Relaxed surfaces of TaHfGe (I4/mmm)

Miller indices refer to the conventional cell with roughly a = 3.9 Å, c = 14.4 Å. A slab's termination, or an adsorbate's site, needn't be the most stable one. Unless it was free, the lattice is the bulk crystal's, which may come from another functional.

A (112) slab (10 Ge, 10 Hf and 10 Ta atoms), relaxed in r2SCAN+rVV10:
30
Lattice="5.436 0 0 0 7.8218 0 0 0 26.3584" pbc="T T F"
Ge 0 1.9 7.439
Hf 2.718 2.376 7.935
Ta 1.349 7.421 8.122
Ta 4.087 7.421 8.122
Ge 2.718 5.046 8.444
Hf 0 4.457 8.554
Ge 2.718 0.905 10.124
Hf 0 1.487 10.265
Ta 1.365 6.402 10.617
Ta 4.071 6.402 10.617
Hf 2.718 3.531 10.993
Ge 0 4.065 11.227
Ge 0 7.8 12.597
Hf 2.718 0.531 12.822
Ta 1.359 5.461 13.179
Ta 4.077 5.461 13.179
Hf 0 2.568 13.536
Ge 2.718 3.121 13.762
Ge 2.718 6.856 15.131
Hf 0 7.391 15.365
Ta 1.353 4.519 15.741
Ta 4.083 4.519 15.741
Hf 2.718 1.612 16.093
Ge 0 2.194 16.235
Hf 2.718 6.464 17.805
Ge 0 5.875 17.914
Ta 1.369 3.5 18.236
Ta 4.067 3.5 18.236
Hf 0 0.724 18.423
Ge 2.718 1.2 18.919

A (001) slab (4 Ge, 4 Hf and 4 Ta atoms), relaxed in r2SCAN+rVV10:
12
Lattice="3.8438 0 0 0 3.8438 0 0 0 27.5053" pbc="T T F"
Hf 0 0 7.767
Ge 1.922 1.922 8.034
Ta 1.922 0 10.1
Ta 0 1.922 10.1
Ge 1.922 1.922 12.106
Hf 0 0 12.638
Hf 1.922 1.922 14.867
Ge 0 0 15.399
Ta 1.922 0 17.405
Ta 0 1.922 17.405
Ge 0 0 19.472
Hf 1.922 1.922 19.738

A (100) slab (12 Ge, 12 Hf and 12 Ta atoms), relaxed in r2SCAN+rVV10:
36
Lattice="3.8438 0 0 0 14.6688 0 0 0 24.6096" pbc="T T F"
Ta 1.922 0 7.395
Ge 0 1.994 7.384
Ge 0 12.675 7.384
Ta 1.922 7.334 7.498
Hf 0 4.83 7.668
Hf 0 9.839 7.668
Ta 0 0 9.304
Hf 1.922 2.608 9.366
Ta 0 7.334 9.431
Hf 1.922 12.061 9.366
Ge 1.922 5.361 9.501
Ge 1.922 9.308 9.501
Ta 1.922 0 11.263
Ge 0 1.991 11.266
Ge 0 12.677 11.266
Hf 0 4.756 11.407
Ta 1.922 7.334 11.421
Hf 0 9.913 11.407
Ta 0 0 13.189
Hf 1.922 2.578 13.203
Hf 1.922 12.09 13.203
Ge 1.922 5.343 13.343
Ta 0 7.334 13.346
Ge 1.922 9.326 13.343
Ge 0 1.973 15.109
Ge 0 12.695 15.109
Ta 1.922 0 15.179
Hf 0 4.727 15.243
Hf 0 9.942 15.243
Ta 1.922 7.334 15.306
Hf 1.922 2.504 16.942
Hf 1.922 12.164 16.942
Ta 0 0 17.111
Ge 1.922 5.341 17.225
Ta 0 7.334 17.215
Ge 1.922 9.328 17.225

A (1 1 12) slab (20 Ge, 20 Hf and 20 Ta atoms), relaxed in r2SCAN+rVV10:
60
Lattice="5.436 0 0 2.718 17.8814 0 0 0 28.6347" pbc="T T F"
Hf 5.436 2.189 7.826
Ge 2.718 2.467 7.945
Hf 5.436 17.614 8.806
Ge 2.718 17.666 9.066
Ta 1.352 4.384 9.407
Ta 4.083 4.384 9.407
Hf 2.718 15.033 9.94
Ge 5.436 15.151 10.149
Ta 1.363 1.868 10.434
Ta 4.073 1.868 10.434
Ge 5.436 6.443 10.52
Hf 5.436 12.516 11.047
Hf 2.718 6.441 11.23
Ge 2.718 12.593 11.301
Ta 4.077 17.229 11.504
Ta 6.795 17.229 11.504
Ge 2.718 3.848 11.749
Hf 2.718 9.944 12.13
Hf 5.436 4.105 12.23
Ge 5.436 10.142 12.435
Ta 4.075 14.702 12.609
Ta 6.797 14.702 12.609
Ge 5.436 1.393 12.803
Hf 5.436 7.426 13.11
Hf 2.718 1.577 13.302
Ge 2.718 7.659 13.642
Ta 4.077 12.219 13.76
Ta 6.795 12.219 13.76
Ge 5.436 16.753 13.876
Hf 2.718 4.964 14.264
Hf 2.718 16.985 14.371
Ge 5.436 5.196 14.759
Ta 4.077 9.73 14.875
Ta 6.795 9.73 14.875
Ge 2.718 14.289 14.993
Hf 5.436 2.49 15.332
Hf 5.436 14.523 15.524
Ge 2.718 2.674 15.832
Ta 1.361 7.246 16.026
Ta 4.075 7.246 16.026
Ge 5.436 11.807 16.199
Hf 5.436 17.843 16.404
Hf 2.718 12.004 16.505
Ge 5.436 0.219 16.886
Ta 1.359 4.72 17.131
Ta 4.077 4.72 17.131
Ge 2.718 9.355 17.334
Hf 2.718 15.508 17.405
Hf 5.436 9.432 17.588
Ge 5.436 15.506 18.115
Ta 1.355 2.2 18.201
Ta 4.081 2.2 18.201
Ge 5.436 6.798 18.486
Hf 2.718 6.916 18.694
Ta 4.083 17.564 19.227
Ta 6.788 17.564 19.227
Ge 2.718 4.283 19.568
Hf 5.436 4.335 19.828
Ge 5.436 1.601 20.69
Hf 2.718 1.878 20.808

A (113) slab (18 Ge, 18 Hf and 18 Ta atoms), relaxed in r2SCAN+rVV10:
54
Lattice="5.436 0 0 2.718 16.7827 0 0 0 24.9422" pbc="T T F"
Ge 5.436 1.799 7.459
Hf 2.718 13.442 7.819
Ge 5.436 13.825 7.774
Ta 4.069 16.223 7.796
Ta 6.803 16.223 7.796
Hf 2.718 2.196 7.993
Ge 5.436 9.47 8.57
Ge 2.718 4.742 8.916
Ta 1.345 7.131 8.929
Ta 4.091 7.131 8.929
Hf 5.436 4.158 8.951
Hf 2.718 9.9 9.152
Ge 2.718 0.431 9.961
Hf 5.436 11.879 9.952
Ta 4.076 14.83 10.107
Ta 6.796 14.83 10.107
Hf 5.436 0.959 10.217
Ge 2.718 12.384 10.293
Ge 2.718 8.119 11.107
Hf 2.718 2.881 11.209
Ta 1.367 5.738 11.27
Ta 4.069 5.738 11.27
Hf 5.436 8.657 11.328
Ge 5.436 3.349 11.536
Ge 2.718 15.883 12.298
Hf 2.718 10.569 12.375
Ta 4.077 13.481 12.471
Ta 6.795 13.481 12.471
Ge 5.436 11.08 12.644
Hf 5.436 16.393 12.567
Ge 5.436 6.831 13.406
Hf 5.436 1.523 13.614
Ta 1.367 4.442 13.672
Ta 4.069 4.442 13.672
Hf 2.718 7.299 13.733
Ge 2.718 2.061 13.835
Ge 5.436 14.579 14.649
Hf 5.436 9.221 14.725
Ta 4.078 12.133 14.835
Ta 6.794 12.133 14.835
Ge 2.718 9.749 14.981
Hf 2.718 15.084 14.99
Hf 2.718 0.28 15.791
Ta 1.345 3.049 16.013
Ta 4.091 3.049 16.013
Ge 2.718 5.438 16.026
Hf 5.436 6.022 15.991
Ge 5.436 0.71 16.372
Hf 2.718 7.984 16.949
Ta 4.085 10.74 17.146
Ta 6.787 10.74 17.146
Hf 5.436 13.521 17.123
Ge 2.718 13.137 17.168
Ge 5.436 8.381 17.483

A (116) slab (12 Ge, 12 Hf and 12 Ta atoms), relaxed in r2SCAN+rVV10:
36
Lattice="5.436 0 0 0 10.9672 0 0 0 26.1152" pbc="T T F"
Hf 0 3.405 7.749
Ge 2.718 3.704 7.804
Ta 1.349 5.994 8.578
Ta 4.087 5.994 8.578
Ge 0 8.312 8.992
Hf 2.718 1.313 9.442
Ge 0 1.541 9.69
Hf 2.718 8.546 9.667
Ta 1.364 3.931 10.343
Ta 4.072 3.931 10.343
Ge 2.718 6.233 10.956
Hf 0 10.088 11.128
Hf 0 6.627 11.347
Ge 2.718 10.494 11.549
Ta 1.366 1.882 12.144
Ta 4.07 1.882 12.144
Ge 0 4.216 12.733
Hf 2.718 8.106 12.955
Hf 2.718 4.588 13.161
Ge 0 8.478 13.382
Ta 1.366 10.812 13.971
Ta 4.07 10.812 13.971
Ge 2.718 2.2 14.566
Hf 0 6.067 14.769
Hf 0 2.606 14.987
Ge 2.718 6.461 15.159
Ta 1.364 8.763 15.772
Ta 4.072 8.763 15.772
Ge 0 0.186 16.425
Hf 2.718 4.148 16.449
Hf 2.718 0.414 16.674
Ge 0 4.381 17.123
Ta 1.349 6.7 17.537
Ta 4.087 6.7 17.537
Ge 2.718 8.99 18.311
Hf 0 9.289 18.367

A (1 0 11) slab (18 Ge, 18 Hf and 18 Ta atoms), relaxed in r2SCAN+rVV10 with the first 25 atoms held:
54
Lattice="3.8438 0 0 -1.9219 22.3771 0 0 0 28.8435" pbc="T T F"
Ta 0 19.922 11.902
Ge 0 1.829 12.524
Hf 1.922 3.84 12.455
Ge 1.922 12.006 12.539
Ta 1.922 18.106 12.532
Hf 0 9.996 12.609
Ta 0 16.291 13.162
Hf 1.922 0.208 13.715
Ge 1.922 8.375 13.799
Ta 1.922 14.475 13.792
Ge 1.922 20.575 13.784
Hf 0 6.364 13.869
Ta 0 12.659 14.422
Ge 1.922 16.944 15.044
Hf 0 18.954 14.975
Hf 0 2.733 15.129
Ge 1.922 4.743 15.059
Ta 1.922 10.843 15.052
Ta 0 9.028 15.682
Hf 0 15.322 16.234
Ge 1.922 1.112 16.319
Ta 1.922 7.212 16.312
Ge 1.922 13.312 16.304
Hf 1.922 21.479 16.389
Ta 0 5.396 16.941
Ge 0 4.363 7.559
Hf 1.922 2.479 7.791
Ge 0 0.647 8.7
Hf 0 21.052 9.068
Ta 1.922 5.002 9.277
Ge 1.922 19.281 9.934
Ta 0 3.129 10.066
Hf 0 17.36 10.319
Ta 1.922 1.23 10.646
Ge 0 5.565 11.215
Ge 1.922 15.614 11.204
Hf 1.922 7.492 11.29
Ta 1.922 21.762 11.266
Hf 0 13.705 11.584
Hf 0 11.61 17.256
Ge 0 19.794 17.529
Ta 1.922 3.545 17.582
Ge 1.922 9.699 17.643
Hf 1.922 17.827 17.635
Ta 0 1.688 18.209
Hf 0 7.959 18.531
Ta 0 22.2 18.798
Ge 1.922 6.032 18.91
Ta 1.922 20.301 19.443
Hf 0 4.243 19.776
Ta 0 18.475 19.83
Ge 1.922 2.283 20.185
Hf 0 0.46 21.077
Ge 0 20.878 21.316

A (1 1 10) slab (16 Ge, 16 Hf and 16 Ta atoms), relaxed in r2SCAN+rVV10:
48
Lattice="5.436 0 0 0 15.4428 0 0 0 27.2958" pbc="T T F"
Hf 0 2.47 7.805
Ge 2.718 2.761 7.904
Hf 2.718 0.101 8.983
Ge 0 0.17 9.236
Ta 1.353 4.788 9.205
Ta 4.083 4.788 9.205
Ge 0 6.925 10.162
Hf 0 13.062 10.299
Ta 1.363 2.356 10.43
Ta 4.073 2.356 10.43
Ge 2.718 13.195 10.529
Hf 2.718 6.987 10.865
Hf 2.718 10.594 11.533
Ge 2.718 4.442 11.575
Ta 1.363 15.373 11.709
Ta 4.073 15.373 11.709
Ge 0 10.788 11.829
Hf 0 4.715 12.042
Hf 0 8.118 12.669
Ge 0 2.054 12.831
Ta 1.36 12.956 13.011
Ta 4.076 12.956 13.011
Ge 2.718 8.395 13.174
Hf 2.718 2.303 13.31
Hf 2.718 5.755 13.985
Ge 2.718 15.106 14.122
Ta 1.36 10.545 14.285
Ta 4.076 10.545 14.285
Ge 0 6.004 14.465
Hf 0 15.383 14.627
Hf 0 3.343 15.254
Ge 0 12.713 15.467
Ta 1.363 8.128 15.587
Ta 4.073 8.128 15.587
Ge 2.718 3.617 15.721
Hf 2.718 12.908 15.762
Hf 2.718 1.071 16.431
Ge 2.718 10.306 16.767
Ta 1.363 5.702 16.866
Ta 4.073 5.702 16.866
Hf 0 10.439 16.997
Ge 0 1.133 17.134
Ta 1.353 3.27 18.091
Ta 4.083 3.27 18.091
Ge 0 7.888 18.06
Hf 2.718 7.957 18.313
Ge 2.718 5.297 19.391
Hf 0 5.588 19.491

A (118) slab (14 Ge, 14 Hf and 14 Ta atoms), relaxed in r2SCAN+rVV10:
42
Lattice="5.436 0 0 2.718 13.1146 0 0 0 26.8869" pbc="T T F"
Hf 5.436 2.876 7.787
Ge 2.718 3.175 7.862
Ta 1.352 5.325 8.951
Ta 4.084 5.325 8.951
Hf 2.718 0.63 9.191
Ge 5.436 0.731 9.446
Ge 5.436 7.553 9.688
Ta 1.364 3.028 10.414
Ta 4.072 3.028 10.414
Hf 2.718 7.69 10.389
Hf 2.718 11.362 10.708
Ge 5.436 11.598 10.958
Ge 2.718 5.221 11.342
Hf 5.436 5.543 11.779
Ta 1.362 0.744 11.926
Ta 4.074 0.744 11.926
Hf 5.436 9 12.05
Ge 2.718 9.33 12.542
Ge 5.436 2.971 12.832
Hf 2.718 3.272 13.289
Ta 4.077 11.583 13.443
Ta 6.795 11.583 13.443
Hf 2.718 6.78 13.598
Ge 5.436 7.081 14.055
Ge 2.718 0.722 14.345
Hf 5.436 1.052 14.837
Ta 4.074 9.308 14.961
Ta 6.798 9.308 14.961
Hf 5.436 4.509 15.108
Ge 2.718 4.831 15.545
Ge 2.718 11.568 15.929
Hf 5.436 11.804 16.179
Hf 2.718 2.362 16.498
Ta 4.072 7.024 16.473
Ta 6.8 7.024 16.473
Ge 5.436 2.499 17.199
Ge 5.436 9.321 17.441
Hf 2.718 9.422 17.696
Ta 1.352 4.727 17.936
Ta 4.084 4.727 17.936
Ge 2.718 6.877 19.025
Hf 5.436 7.176 19.099

A (114) slab (10 Ge, 10 Hf and 10 Ta atoms), relaxed in r2SCAN+rVV10:
30
Lattice="5.436 0 0 2.718 9.1292 0 0 0 24.6299" pbc="T T F"
Hf 5.436 3.986 7.692
Ge 2.718 4.385 7.699
Ta 4.087 6.761 8.004
Ta 6.785 6.761 8.004
Ge 5.436 9.116 7.952
Hf 5.436 0.364 8.554
Hf 2.718 2.2 9.626
Ge 5.436 2.656 10.025
Ta 4.077 5.1 10.132
Ta 6.795 5.1 10.132
Ge 2.718 7.482 10.274
Hf 5.436 7.97 10.604
Hf 5.436 0.603 11.865
Ge 2.718 1.067 12.197
Ta 1.359 3.465 12.315
Ta 4.077 3.465 12.315
Ge 5.436 5.863 12.433
Hf 2.718 6.326 12.765
Hf 5.436 8.089 14.025
Ge 2.718 8.576 14.355
Ta 1.359 1.829 14.498
Ta 4.077 1.829 14.498
Ge 2.718 4.274 14.605
Hf 5.436 4.729 15.004
Hf 2.718 6.565 16.076
Ta 1.369 0.168 16.626
Ta 4.067 0.168 16.626
Ge 5.436 6.943 16.678
Ge 5.436 2.545 16.931
Hf 2.718 2.944 16.938

A (109) slab (14 Ge, 14 Hf and 14 Ta atoms), relaxed in r2SCAN+rVV10 with the first 19 atoms held:
42
Lattice="3.8438 0 0 -1.9219 18.7879 0 0 0 27.6718" pbc="T T F"
Ta 0 0.418 11.585
Ge 1.922 13.12 12.002
Hf 0 11.119 12.206
Ta 0 17.437 12.335
Hf 1.922 4.966 12.465
Ge 0 2.965 12.669
Ta 1.922 15.667 13.086
Ge 1.922 9.581 13.502
Hf 0 7.58 13.706
Ta 0 13.898 13.836
Hf 1.922 1.427 13.965
Ge 1.922 18.214 14.17
Ta 1.922 12.128 14.586
Ge 1.922 6.042 15.003
Hf 0 4.041 15.207
Ta 0 10.359 15.336
Hf 0 16.676 15.466
Ge 1.922 14.676 15.67
Ta 1.922 8.59 16.087
Ge 0 5.219 7.517
Hf 1.922 3.283 7.887
Ta 0 7.725 8.831
Ge 0 1.519 8.897
Ta 1.922 5.927 9.34
Hf 0 18.371 9.424
Ta 0 4.068 10.12
Ge 1.922 16.649 10.408
Ta 1.922 2.237 10.827
Hf 0 14.761 10.934
Hf 1.922 8.518 10.982
Ge 0 6.563 11.213
Hf 0 0.483 16.608
Ge 1.922 2.408 16.567
Hf 0 13.036 16.737
Ta 0 6.789 16.827
Ge 1.922 11.15 17.261
Ta 1.922 4.929 17.541
Hf 0 9.439 18.245
Ta 0 3.117 18.451
Ge 1.922 7.496 18.731
Hf 0 5.736 19.767
Ge 1.922 3.872 20.126

A (1 0 13) slab (20 Ge, 20 Hf and 20 Ta atoms), relaxed in r2SCAN+rVV10 with the first 29 atoms held:
60
Lattice="3.8438 0 0 -1.9219 26.0391 0 0 0 28.623" pbc="T T F"
Hf 1.922 12.624 11.831
Ge 0 14.635 11.858
Ta 0 20.729 12.146
Ge 1.922 0.783 12.434
Hf 0 2.794 12.462
Ta 1.922 18.884 12.687
Hf 1.922 8.936 12.913
Ge 0 10.947 12.941
Ta 0 17.04 13.229
Ge 0 23.134 13.517
Hf 1.922 25.145 13.544
Ta 1.922 15.196 13.77
Hf 1.922 5.248 13.996
Ge 0 7.259 14.024
Ta 0 13.352 14.312
Ge 0 19.446 14.599
Hf 1.922 21.457 14.627
Ta 1.922 11.508 14.853
Hf 1.922 1.559 15.079
Ge 0 3.571 15.107
Ta 0 9.664 15.394
Ge 0 15.757 15.682
Hf 1.922 17.769 15.71
Ta 1.922 7.82 15.936
Hf 0 23.91 16.161
Ge 1.922 25.921 16.189
Ta 0 5.976 16.477
Ge 0 12.069 16.765
Hf 1.922 14.08 16.792
Ge 1.922 3.641 7.569
Hf 0 1.672 7.711
Ge 0 25.847 8.51
Hf 1.922 23.87 8.823
Ta 1.922 5.965 9.169
Ta 0 4.122 9.468
Ge 0 22.043 9.608
Hf 1.922 20.102 9.897
Ta 1.922 2.194 10.019
Ta 0 0.305 10.514
Ge 0 18.32 10.691
Hf 1.922 16.404 10.999
Ta 0 24.467 11.051
Ge 1.922 4.533 11.404
Hf 0 6.501 11.395
Ta 1.922 22.603 11.595
Ta 1.922 4.112 17.02
Hf 0 20.209 17.147
Ge 1.922 22.127 17.317
Ta 0 2.253 17.567
Hf 1.922 10.304 17.624
Ge 0 8.389 17.929
Ta 1.922 0.385 18.096
Ta 1.922 24.502 18.583
Hf 1.922 6.605 18.721
Ge 0 4.669 19.011
Ta 0 22.593 19.279
Hf 1.922 2.861 19.797
Ge 0 0.873 20.07
Hf 0 25.039 20.887
Ge 1.922 23.145 21.027

A (105) slab (10 Ge, 10 Hf and 10 Ta atoms), relaxed in r2SCAN+rVV10 with the first 11 atoms held:
30
Lattice="3.8438 0 0 -1.9219 12.0887 0 0 0 27.496" pbc="T T F"
Ge 0 1.58 12.164
Hf 1.922 8.941 12.305
Ta 0 4.316 12.582
Hf 0 11.781 12.859
Ge 0 7.053 13
Ta 1.922 2.789 13.748
Ge 1.922 10.613 14.496
Hf 1.922 5.885 14.637
Ta 0 1.261 14.914
Hf 0 8.725 15.191
Ge 0 3.997 15.332
Ge 0 7.814 7.521
Hf 1.922 6.097 8.324
Ta 1.922 8.983 8.944
Ge 0 4.63 9.763
Hf 1.922 12.012 10.093
Ta 0 7.452 10.282
Hf 1.922 2.692 10.558
Ge 0 10.147 10.583
Ta 1.922 5.829 11.424
Ta 0 11.831 16.099
Ge 1.922 7.521 16.794
Hf 1.922 2.879 16.955
Ta 1.922 10.226 17.219
Hf 0 5.68 17.496
Ge 0 0.953 17.769
Ta 0 8.622 18.438
Hf 0 11.567 19.195
Ta 1.922 7.019 19.39
Ge 1.922 9.774 20.026

A (107) slab (12 Ge, 12 Hf and 12 Ta atoms), relaxed in r2SCAN+rVV10 with the first 15 atoms held:
36
Lattice="3.8438 0 0 -1.9219 15.3228 0 0 0 27.698" pbc="T T F"
Hf 0 12.669 11.579
Ta 0 1.959 12.009
Hf 1.922 6.571 12.439
Ge 0 4.6 12.838
Ta 1.922 0.272 12.929
Ge 1.922 11.266 13.02
Hf 0 9.294 13.419
Ta 1.922 13.907 13.849
Hf 1.922 3.197 14.279
Ge 0 1.225 14.678
Ta 0 12.219 14.769
Ge 1.922 7.891 14.86
Hf 0 5.92 15.259
Ta 1.922 10.532 15.689
Hf 0 15.144 16.119
Ge 0 6.336 7.489
Hf 1.922 4.441 8.046
Ta 0 8.952 8.551
Ge 0 2.78 9.225
Ta 1.922 7.215 9.239
Hf 1.922 0.9 9.94
Ta 0 5.443 10.192
Hf 1.922 9.955 10.617
Ge 0 8.034 11.039
Ta 1.922 3.691 11.072
Ge 1.922 14.607 11.094
Ta 0 8.812 16.605
Ge 1.922 13.204 16.61
Ge 1.922 4.428 16.774
Hf 0 2.514 17
Ta 1.922 7.034 17.495
Hf 0 11.6 17.758
Ge 1.922 9.708 18.425
Ta 0 5.322 18.575
Hf 0 8.056 19.633
Ge 1.922 6.239 20.171

A (103) slab (20 Ge, 20 Hf and 20 Ta atoms), relaxed in r2SCAN+rVV10:
60
Lattice="3.8438 0 0 0 18.6587 0 0 0 30.1093" pbc="T T F"
Ta 0 1.339 7.693
Ge 0 17.166 7.747
Ge 1.922 7.646 7.81
Ta 0 9.19 8.82
Hf 1.922 15.47 8.947
Ta 1.922 0.026 8.993
Hf 0 6.035 8.95
Hf 1.922 3.14 9.181
Hf 0 12.6 9.205
Ge 1.922 10.842 10.024
Ge 0 1.55 10.326
Ta 1.922 8.146 10.488
Ta 0 17.484 10.541
Ge 1.922 5.386 10.816
Ge 0 14.734 10.806
Hf 1.922 13.014 11.88
Hf 0 3.746 11.979
Ta 0 6.95 12.048
Hf 0 10.191 12.032
Ta 1.922 16.265 12.044
Hf 1.922 0.828 12.191
Ge 1.922 8.546 13.237
Ge 0 17.827 13.282
Ta 0 15.07 13.54
Ta 1.922 5.775 13.569
Ge 1.922 3.025 13.847
Ge 0 12.315 13.792
Hf 0 1.361 14.959
Hf 1.922 10.678 14.971
Ta 1.922 13.886 15.034
Ta 0 4.6 15.075
Hf 0 7.807 15.138
Hf 1.922 17.125 15.15
Ge 1.922 6.17 16.317
Ge 0 15.461 16.262
Ta 0 12.711 16.54
Ta 1.922 3.416 16.57
Ge 1.922 0.659 16.828
Ge 0 9.94 16.873
Hf 0 17.658 17.919
Ta 0 2.221 18.065
Hf 1.922 8.295 18.077
Ta 1.922 11.536 18.062
Hf 1.922 14.74 18.13
Hf 0 5.472 18.229
Ge 1.922 3.751 19.303
Ge 0 13.099 19.293
Ta 1.922 1.001 19.569
Ta 0 10.339 19.621
Ge 1.922 16.936 19.784
Ge 0 7.643 20.085
Hf 1.922 5.886 20.905
Hf 0 15.345 20.928
Ta 0 18.46 21.116
Hf 0 3.016 21.163
Hf 1.922 12.451 21.159
Ta 1.922 9.296 21.289
Ge 0 10.839 22.299
Ge 1.922 1.32 22.362
Ta 1.922 17.146 22.416

A (106) slab (20 Ge, 20 Hf and 20 Ta atoms), relaxed in r2SCAN+rVV10 with the first 26 atoms held:
60
Lattice="3.8438 0 0 0 27.3326 0 0 0 27.6453" pbc="T T F"
Ge 0 0.316 11.626
Ge 1.922 20.986 11.894
Hf 1.922 25.709 12.157
Ta 0 3.007 12.275
Ta 0 16.674 12.275
Hf 1.922 7.638 12.394
Ge 1.922 12.361 12.657
Ge 0 5.698 12.925
Hf 0 10.421 13.188
Ta 1.922 1.386 13.307
Ta 1.922 15.052 13.307
Hf 0 19.683 13.426
Ge 0 24.406 13.689
Ge 1.922 17.743 13.957
Hf 1.922 22.466 14.22
Ta 0 13.43 14.338
Ta 0 27.097 14.338
Hf 1.922 4.395 14.457
Ge 1.922 9.118 14.72
Ge 0 2.455 14.988
Hf 0 7.178 15.251
Ta 1.922 11.809 15.37
Ta 1.922 25.475 15.37
Hf 0 16.439 15.489
Ge 0 21.162 15.752
Ge 1.922 14.499 16.02
Ge 0 7.065 7.472
Hf 1.922 5.211 8.156
Ta 0 9.744 8.355
Ge 1.922 19.026 8.496
Ta 1.922 8.06 9.158
Hf 0 17.172 9.187
Ge 0 3.629 9.444
Ta 1.922 21.729 9.367
Ta 0 6.356 10.228
Ta 0 20.047 10.174
Hf 1.922 1.802 10.288
Hf 1.922 10.886 10.355
Ge 1.922 15.598 10.491
Ge 0 8.997 10.898
Ta 1.922 4.668 11.223
Hf 0 13.639 11.163
Ta 1.922 18.348 11.257
Hf 0 22.886 11.376
Hf 1.922 19.255 16.15
Ta 0 10.16 16.401
Ta 0 23.771 16.373
Hf 1.922 1.184 16.478
Ge 1.922 5.799 16.863
Ge 0 26.539 17.132
Hf 0 3.906 17.208
Hf 0 13.027 17.35
Ta 1.922 8.447 17.406
Ta 1.922 22.123 17.546
Ge 1.922 11.184 18.154
Hf 1.922 24.943 18.437
Ta 0 6.815 18.602
Ge 0 23.155 19.081
Hf 0 9.612 19.471
Ge 1.922 7.836 20.132

A (2 1 11) slab (20 Ge, 20 Hf and 20 Ta atoms), relaxed in r2SCAN+rVV10 with the first 25 atoms held:
60
Lattice="8.5951 0 0 2.5785 11.9659 0 0 0 26.5777" pbc="T T F"
Ta 8.595 5.691 11.182
Hf 5.157 2.069 11.644
Ge 7.736 3.112 11.702
Ta 2.579 6.37 11.708
Ge 6.017 9.629 11.715
Hf 8.595 10.672 11.773
Ta 5.157 7.049 12.235
Hf 1.719 3.427 12.698
Hf 2.579 0.064 12.826
Ge 4.298 4.47 12.756
Ta 7.736 7.729 12.762
Ge 2.579 10.987 12.768
Ta 10.314 8.408 13.289
Ge 5.157 0.38 13.822
Hf 6.876 4.786 13.751
Ge 9.455 5.828 13.809
Ta 4.298 9.087 13.816
Hf 7.736 1.422 13.88
Ta 6.876 9.766 14.343
Hf 3.438 6.144 14.805
Ge 1.719 1.738 14.876
Hf 4.298 2.78 14.934
Ge 6.017 7.187 14.863
Ta 9.455 10.445 14.869
Ta 3.438 11.124 15.396
Ge 2.519 4.029 7.457
Hf 5.025 4.99 7.818
Ta 1.648 1.441 8.228
Ge 7.687 5.445 8.434
Ta 4.162 2.152 8.595
Hf 1.691 6.37 8.744
Ta 6.763 2.884 9.102
Ge 6.005 0.327 9.519
Ta 0.82 3.573 9.549
Ge 4.28 6.942 9.544
Hf 5.94 11.44 9.705
Hf 6.891 7.835 9.796
Ta 3.406 4.274 10.163
Hf 8.561 0.728 10.589
Ge 9.477 8.293 10.573
Ge 2.538 1.767 10.729
Ta 6.005 4.989 10.653
Hf 3.478 9.358 10.763
Hf 8.564 7.483 15.805
Ge 6.964 3.115 15.912
Ta 6.023 11.789 15.882
Hf 0.968 4.105 15.969
Ge 2.563 8.527 16
Ta 6.036 0.607 16.415
Hf 5.143 8.959 16.794
Hf 6.089 5.422 16.866
Ge 7.754 9.886 17.016
Ta 8.614 1.305 17.073
Ge 3.548 4.478 17.088
Ta 2.802 1.923 17.428
Hf 10.334 10.477 17.832
Ta 5.444 2.658 18.031
Ge 4.351 11.384 18.113
Hf 7.013 11.841 18.77
Ge 6.931 0.751 19.114

A (312) slab (18 Ge, 18 Hf and 18 Ta atoms), relaxed in r2SCAN+rVV10:
54
Lattice="7.8218 0 0 -3.7779 11.5532 0 0 0 25.141" pbc="T T F"
Ge 1.753 0.684 7.517
Hf 0.594 6.495 7.844
Ta -1.248 3.94 7.908
Ge 3.16 7.526 7.93
Ta -3.199 9.821 7.929
Hf 4.321 1.423 8.206
Ge -0.857 8.661 8.627
Ta 5.515 6.366 8.728
Hf 1.42 3.034 8.917
Ta 7.328 0.544 8.964
Ge 4.042 3.969 9.05
Hf 1.719 9.464 9.268
Ge -0.046 5.115 9.974
Hf -1.338 11.044 10.047
Ta 6.369 2.741 10.201
Ta 4.579 8.451 10.172
Hf 2.567 5.991 10.284
Ge 5.034 0.312 10.498
Ge 0.914 1.557 11.139
Ta 5.414 5.071 11.241
Hf -0.39 7.56 11.183
Ta 3.606 10.704 11.422
Hf 3.512 2.455 11.52
Ge 2.203 8.374 11.702
Ge -1.884 9.583 12.337
Hf 0.518 4.023 12.378
Ta 6.405 1.455 12.571
Ta 4.516 7.232 12.571
Ge 3.095 4.88 12.804
Hf 0.692 10.441 12.763
Ge -0.993 6.089 13.439
Hf 1.476 0.455 13.621
Ta 5.426 3.759 13.719
Ta 3.618 9.392 13.9
Ge 4.074 1.353 14.002
Hf 1.601 6.903 13.958
Ge -0.046 2.598 14.643
Ta 6.441 0.169 14.94
Hf -1.357 8.472 14.857
Ta 4.454 6.012 14.969
Hf 2.548 3.419 15.094
Ge 1.257 9.349 15.167
Hf -0.508 4.999 15.873
Ge -2.832 10.495 16.091
Ta 5.482 2.366 16.177
Hf -0.21 11.429 16.224
Ta 3.518 8.098 16.413
Ge 2.068 5.803 16.514
Hf 0.667 1.487 16.935
Ta 4.409 4.643 17.212
Ge -1.95 6.938 17.211
Ta 2.459 10.523 17.233
Hf 0.617 7.968 17.298
Ge 3.235 2.226 17.624
